Relaxed structures from a DFT study of CO2 adsorbed on Si-terminated NbSi2(10-12)

They can include metastable forms and reference structures, such as a clean host or a free molecule. Learned potentials proposed many of the starting structures, and made any amorphous part.

A slab (CNb27O2Si60), relaxed in rev-vdW-DF2 with the first 45 atoms held:
90
Lattice="14.3393 0 0 -4.658 10.7008 0 0 0 22.5" pbc="T T F"
Si 10.837 1.617 6
Si 6.56 2.243 6.037
Si -0.275 5.184 6
Si 9.787 5.81 6.037
Si 2.952 8.751 6
Si -1.325 9.377 6.037
Si 13.782 0.504 6.487
Si 2.67 4.071 6.487
Si 5.897 7.638 6.487
Nb 8.364 0.541 6.881
Si 4.105 1.081 6.863
Nb 11.592 4.108 6.881
Si 7.332 4.648 6.863
Nb 0.479 7.674 6.881
Si 10.559 8.215 6.863
Nb 0.284 2.986 7.313
Nb 3.511 6.553 7.313
Nb 6.738 10.12 7.313
Nb 1.702 0.082 7.744
Nb 4.929 3.648 7.744
Nb 8.156 7.215 7.744
Si 9.119 3.031 7.763
Si -1.993 6.598 7.763
Si 1.234 10.165 7.763
Si 12.238 1.901 8.138
Si 1.126 5.468 8.138
Si 4.353 9.035 8.138
Si 6.803 2.023 8.588
Si 2.526 2.649 8.626
Si 10.03 5.59 8.588
Si 5.753 6.216 8.626
Si -1.082 9.157 8.588
Si 8.981 9.783 8.626
Si 9.748 0.911 9.076
Si -1.364 4.478 9.076
Si 1.863 8.045 9.076
Nb 4.331 0.947 9.47
Si 0.071 1.487 9.451
Nb 7.558 4.514 9.47
Si 3.298 5.054 9.451
Nb 10.785 8.081 9.47
Si 6.525 8.621 9.451
Nb 10.589 3.393 9.901
Nb -0.523 6.96 9.901
Nb 2.704 10.526 9.901
Nb 11.998 0.493 10.302
Nb 0.895 4.05 10.326
Si 8.31 6.992 10.323
Nb 4.121 7.626 10.306
Si -2.817 10.551 10.302
Si 5.105 3.438 10.375
Si 8.241 2.286 10.694
Si 11.455 5.865 10.703
Si 0.353 9.426 10.704
Si 2.822 2.434 11.115
Si 12.838 3.044 11.165
Si 1.734 6.615 11.184
Si 9.171 9.568 11.243
Si 4.937 10.201 11.175
Si 5.941 6.004 11.259
Si 5.699 1.321 11.695
Si 8.953 4.841 11.686
Si -2.17 8.434 11.702
Nb 6.758 8.536 12.036
Nb 0.34 1.369 12.072
Nb 3.533 4.896 12.107
Si 10.462 1.897 12.216
Si -0.684 5.504 12.195
Si 2.55 9.058 12.226
Nb 3.308 0.16 12.376
Nb 9.832 7.333 12.388
Nb 6.591 3.818 12.511
Si 12.29 0.269 12.94
Nb 7.954 0.91 12.862
Nb 11.194 4.456 12.866
Si 4.319 7.412 12.933
Nb 0.088 8.022 12.864
Si 1.083 3.863 12.965
Si 7.562 6.293 13.113
Si -3.702 9.709 13.192
Si 2.876 2.356 13.53
Si 12.918 2.715 13.575
Si 8.962 3.289 13.629
Si 1.727 6.216 13.614
Si -2.188 6.864 13.625
Si 4.954 9.785 13.581
Si 1.002 10.461 13.618
C 4.5 4.045 13.971
O 5.703 4.257 14.375
O 3.834 3.142 14.739

A slab (CNb27O2Si60), relaxed in rev-vdW-DF2 with the first 45 atoms held:
90
Lattice="14.3393 0 0 -4.658 10.7008 0 0 0 22.5" pbc="T T F"
Si 10.837 1.617 6
Si 6.56 2.243 6.037
Si -0.275 5.184 6
Si 9.787 5.81 6.037
Si 2.952 8.751 6
Si -1.325 9.377 6.037
Si 13.782 0.504 6.487
Si 2.67 4.071 6.487
Si 5.897 7.638 6.487
Nb 8.364 0.541 6.881
Si 4.105 1.081 6.863
Nb 11.592 4.108 6.881
Si 7.332 4.648 6.863
Nb 0.479 7.674 6.881
Si 10.559 8.215 6.863
Nb 0.284 2.986 7.313
Nb 3.511 6.553 7.313
Nb 6.738 10.12 7.313
Nb 1.702 0.082 7.744
Nb 4.929 3.648 7.744
Nb 8.156 7.215 7.744
Si 9.119 3.031 7.763
Si -1.993 6.598 7.763
Si 1.234 10.165 7.763
Si 12.238 1.901 8.138
Si 1.126 5.468 8.138
Si 4.353 9.035 8.138
Si 6.803 2.023 8.588
Si 2.526 2.649 8.626
Si 10.03 5.59 8.588
Si 5.753 6.216 8.626
Si -1.082 9.157 8.588
Si 8.981 9.783 8.626
Si 9.748 0.911 9.076
Si -1.364 4.478 9.076
Si 1.863 8.045 9.076
Nb 4.331 0.947 9.47
Si 0.071 1.487 9.451
Nb 7.558 4.514 9.47
Si 3.298 5.054 9.451
Nb 10.785 8.081 9.47
Si 6.525 8.621 9.451
Nb 10.589 3.393 9.901
Nb -0.523 6.96 9.901
Nb 2.704 10.526 9.901
Nb 12.004 0.496 10.31
Si 5.094 3.432 10.32
Nb 0.894 4.058 10.302
Si 8.318 6.997 10.317
Nb 4.124 7.625 10.308
Si -2.791 10.568 10.34
Si 8.218 2.313 10.731
Si 11.446 5.875 10.709
Si 0.335 9.432 10.707
Si 2.739 2.423 11.246
Si 12.832 3.074 11.18
Si 5.957 5.999 11.249
Si 1.722 6.621 11.176
Si 9.189 9.568 11.233
Si 4.966 10.209 11.163
Si 5.699 1.326 11.709
Si 8.946 4.911 11.683
Si -2.187 8.495 11.725
Nb 0.294 1.384 12.031
Nb 3.525 4.947 12.038
Nb 6.777 8.509 12.036
Si 10.472 1.902 12.223
Si -0.656 5.458 12.215
Si 2.622 8.973 12.158
Nb 6.592 3.783 12.413
Nb 9.812 7.346 12.401
Nb 3.358 0.248 12.547
Si 12.29 0.228 12.941
Nb 7.99 0.873 12.946
Si 1.139 3.779 12.93
Nb 11.19 4.455 12.868
Nb 0.08 7.994 12.855
Si 4.396 7.324 12.955
Si 7.427 6.199 13.207
Si -3.769 9.775 13.235
Si 4.252 2.759 13.259
Si 4.97 9.684 13.528
Si 1.109 10.273 13.514
Si 12.804 2.607 13.58
Si 8.922 3.354 13.598
Si 1.686 6.147 13.584
Si -2.196 6.867 13.6
O 3.65 1.512 14.161
C 7.855 1.147 15.052
O 7.781 1.272 16.198

A slab (CNb27O2Si60), relaxed in rev-vdW-DF2 with the first 45 atoms held:
90
Lattice="14.3393 0 0 -4.658 10.7008 0 0 0 22.5" pbc="T T F"
Si 10.837 1.617 6
Si 6.56 2.243 6.037
Si -0.275 5.184 6
Si 9.787 5.81 6.037
Si 2.952 8.751 6
Si -1.325 9.377 6.037
Si 13.782 0.504 6.487
Si 2.67 4.071 6.487
Si 5.897 7.638 6.487
Nb 8.364 0.541 6.881
Si 4.105 1.081 6.863
Nb 11.592 4.108 6.881
Si 7.332 4.648 6.863
Nb 0.479 7.674 6.881
Si 10.559 8.215 6.863
Nb 0.284 2.986 7.313
Nb 3.511 6.553 7.313
Nb 6.738 10.12 7.313
Nb 1.702 0.082 7.744
Nb 4.929 3.648 7.744
Nb 8.156 7.215 7.744
Si 9.119 3.031 7.763
Si -1.993 6.598 7.763
Si 1.234 10.165 7.763
Si 12.238 1.901 8.138
Si 1.126 5.468 8.138
Si 4.353 9.035 8.138
Si 6.803 2.023 8.588
Si 2.526 2.649 8.626
Si 10.03 5.59 8.588
Si 5.753 6.216 8.626
Si -1.082 9.157 8.588
Si 8.981 9.783 8.626
Si 9.748 0.911 9.076
Si -1.364 4.478 9.076
Si 1.863 8.045 9.076
Nb 4.331 0.947 9.47
Si 0.071 1.487 9.451
Nb 7.558 4.514 9.47
Si 3.298 5.054 9.451
Nb 10.785 8.081 9.47
Si 6.525 8.621 9.451
Nb 10.589 3.393 9.901
Nb -0.523 6.96 9.901
Nb 2.704 10.526 9.901
Nb 12.017 0.491 10.341
Si 5.084 3.427 10.319
Nb 0.896 4.056 10.309
Si 8.298 6.987 10.304
Nb 4.113 7.628 10.303
Si -2.781 10.565 10.343
Si 8.225 2.3 10.709
Si 11.466 5.859 10.699
Si 0.345 9.429 10.699
Si 9.277 9.578 11.147
Si 2.762 2.461 11.232
Si 12.842 3.051 11.183
Si 5.945 6.005 11.248
Si 1.711 6.626 11.17
Si 4.959 10.182 11.169
Si 5.709 1.315 11.694
Si 8.931 4.867 11.705
Si -2.183 8.44 11.686
Nb 3.533 4.962 12.042
Nb 0.34 1.367 12.065
Nb 6.808 8.516 12.087
Si 10.422 1.934 12.19
Si -0.676 5.501 12.232
Si 2.572 9.043 12.222
Nb 6.577 3.766 12.396
Nb 9.773 7.281 12.365
Nb 3.347 0.242 12.454
Nb 7.963 0.891 12.866
Si 1.113 3.878 12.932
Nb 11.197 4.452 12.854
Si 4.404 7.409 12.934
Nb 0.059 8.053 12.87
Si 12.25 0.321 12.989
Si 4.265 2.666 13.206
Si 7.407 6.14 13.203
Si 12.879 2.686 13.61
Si 8.915 3.3 13.618
Si 1.763 6.269 13.581
Si -2.237 6.895 13.611
Si 9.342 9.461 13.555
Si 5.039 9.861 13.581
Si 1.024 10.457 13.61
O 1.623 0.533 13.683
C -3.69 10.429 14.624
O -3.386 10.406 15.781

A slab (CNb27O2Si60), relaxed in rev-vdW-DF2 with the first 45 atoms held:
90
Lattice="14.3393 0 0 -4.658 10.7008 0 0 0 22.5" pbc="T T F"
Si 10.837 1.617 6
Si 6.56 2.243 6.037
Si -0.275 5.184 6
Si 9.787 5.81 6.037
Si 2.952 8.751 6
Si -1.325 9.377 6.037
Si 13.782 0.504 6.487
Si 2.67 4.071 6.487
Si 5.897 7.638 6.487
Nb 8.364 0.541 6.881
Si 4.105 1.081 6.863
Nb 11.592 4.108 6.881
Si 7.332 4.648 6.863
Nb 0.479 7.674 6.881
Si 10.559 8.215 6.863
Nb 0.284 2.986 7.313
Nb 3.511 6.553 7.313
Nb 6.738 10.12 7.313
Nb 1.702 0.082 7.744
Nb 4.929 3.648 7.744
Nb 8.156 7.215 7.744
Si 9.119 3.031 7.763
Si -1.993 6.598 7.763
Si 1.234 10.165 7.763
Si 12.238 1.901 8.138
Si 1.126 5.468 8.138
Si 4.353 9.035 8.138
Si 6.803 2.023 8.588
Si 2.526 2.649 8.626
Si 10.03 5.59 8.588
Si 5.753 6.216 8.626
Si -1.082 9.157 8.588
Si 8.981 9.783 8.626
Si 9.748 0.911 9.076
Si -1.364 4.478 9.076
Si 1.863 8.045 9.076
Nb 4.331 0.947 9.47
Si 0.071 1.487 9.451
Nb 7.558 4.514 9.47
Si 3.298 5.054 9.451
Nb 10.785 8.081 9.47
Si 6.525 8.621 9.451
Nb 10.589 3.393 9.901
Nb -0.523 6.96 9.901
Nb 2.704 10.526 9.901
Nb 12.002 0.496 10.309
Si 5.094 3.43 10.323
Si 8.298 6.984 10.318
Nb 4.115 7.623 10.317
Si -2.817 10.552 10.322
Nb 0.904 4.07 10.38
Si 8.223 2.306 10.711
Si 11.418 5.878 10.711
Si 0.32 9.455 10.725
Si 2.818 2.411 11.105
Si 12.865 3.105 11.228
Si 9.173 9.555 11.229
Si 4.954 10.203 11.179
Si 5.965 6 11.252
Si 1.732 6.708 11.277
Si 5.723 1.321 11.663
Si 8.923 4.894 11.714
Si -2.184 8.477 11.703
Nb 0.293 1.343 12.027
Nb 3.561 4.931 12.011
Nb 6.759 8.514 12.033
Si 10.461 1.898 12.206
Si -0.742 5.495 12.172
Si 2.574 9.056 12.184
Nb 3.331 0.221 12.422
Nb 6.576 3.771 12.418
Nb 9.791 7.338 12.389
Si 12.276 0.184 12.949
Nb 7.958 0.888 12.862
Nb 11.168 4.447 12.873
Si 4.403 7.316 12.964
Nb 0.075 8.06 12.967
Si 1.791 3.125 13.164
Si 7.412 6.197 13.229
Si -3.734 9.748 13.21
Si 4.28 2.614 13.276
Si 1.363 5.481 13.354
Si 12.705 2.508 13.591
Si 8.907 3.287 13.602
Si -2.276 6.878 13.579
Si 4.904 9.709 13.566
Si 1.006 10.517 13.596
O 0.833 7.561 14.811
C 1.29 6.337 15.112
O 1.572 5.919 16.205

A slab (CNb27O2Si60), relaxed in rev-vdW-DF2 with the first 45 atoms held:
90
Lattice="14.3393 0 0 -4.658 10.7008 0 0 0 22.5" pbc="T T F"
Si 10.837 1.617 6
Si 6.56 2.243 6.037
Si -0.275 5.184 6
Si 9.787 5.81 6.037
Si 2.952 8.751 6
Si -1.325 9.377 6.037
Si 13.782 0.504 6.487
Si 2.67 4.071 6.487
Si 5.897 7.638 6.487
Nb 8.364 0.541 6.881
Si 4.105 1.081 6.863
Nb 11.592 4.108 6.881
Si 7.332 4.648 6.863
Nb 0.479 7.674 6.881
Si 10.559 8.215 6.863
Nb 0.284 2.986 7.313
Nb 3.511 6.553 7.313
Nb 6.738 10.12 7.313
Nb 1.702 0.082 7.744
Nb 4.929 3.648 7.744
Nb 8.156 7.215 7.744
Si 9.119 3.031 7.763
Si -1.993 6.598 7.763
Si 1.234 10.165 7.763
Si 12.238 1.901 8.138
Si 1.126 5.468 8.138
Si 4.353 9.035 8.138
Si 6.803 2.023 8.588
Si 2.526 2.649 8.626
Si 10.03 5.59 8.588
Si 5.753 6.216 8.626
Si -1.082 9.157 8.588
Si 8.981 9.783 8.626
Si 9.748 0.911 9.076
Si -1.364 4.478 9.076
Si 1.863 8.045 9.076
Nb 4.331 0.947 9.47
Si 0.071 1.487 9.451
Nb 7.558 4.514 9.47
Si 3.298 5.054 9.451
Nb 10.785 8.081 9.47
Si 6.525 8.621 9.451
Nb 10.589 3.393 9.901
Nb -0.523 6.96 9.901
Nb 2.704 10.526 9.901
Nb 12.014 0.493 10.304
Si 5.085 3.424 10.32
Nb 0.895 4.062 10.303
Si 8.315 7 10.325
Nb 4.119 7.63 10.31
Si -2.788 10.571 10.322
Si 8.222 2.301 10.707
Si 11.46 5.869 10.707
Si 0.339 9.431 10.708
Si 2.735 2.438 11.244
Si 12.828 3.068 11.168
Si 5.939 5.984 11.209
Si 1.725 6.64 11.183
Si 4.95 10.207 11.183
Si 9.172 9.546 11.332
Si 5.716 1.335 11.705
Si 8.928 4.887 11.712
Si -2.214 8.454 11.778
Nb 0.31 1.414 12.014
Nb 3.537 4.951 12.036
Nb 6.753 8.517 12.041
Si 10.456 1.897 12.207
Si -0.627 5.457 12.186
Si 2.585 9.031 12.213
Nb 3.382 0.213 12.395
Nb 6.585 3.77 12.404
Nb 9.816 7.279 12.471
Si 12.244 0.255 12.932
Nb 7.969 0.892 12.865
Si 1.161 3.809 12.941
Nb 11.203 4.443 12.86
Si 4.407 7.353 12.948
Nb 0.083 8.023 12.869
Si 4.193 2.635 13.21
Si 7.304 6.204 13.197
Si -3.614 9.948 13.223
Si 12.873 2.643 13.576
Si 8.929 3.288 13.606
Si 1.714 6.182 13.581
Si -2.131 6.779 13.609
Si 4.912 9.73 13.582
Si 1.042 10.429 13.589
C 9.799 8.186 14.547
O -4.054 9.441 14.803
O 9.34 7.477 15.418
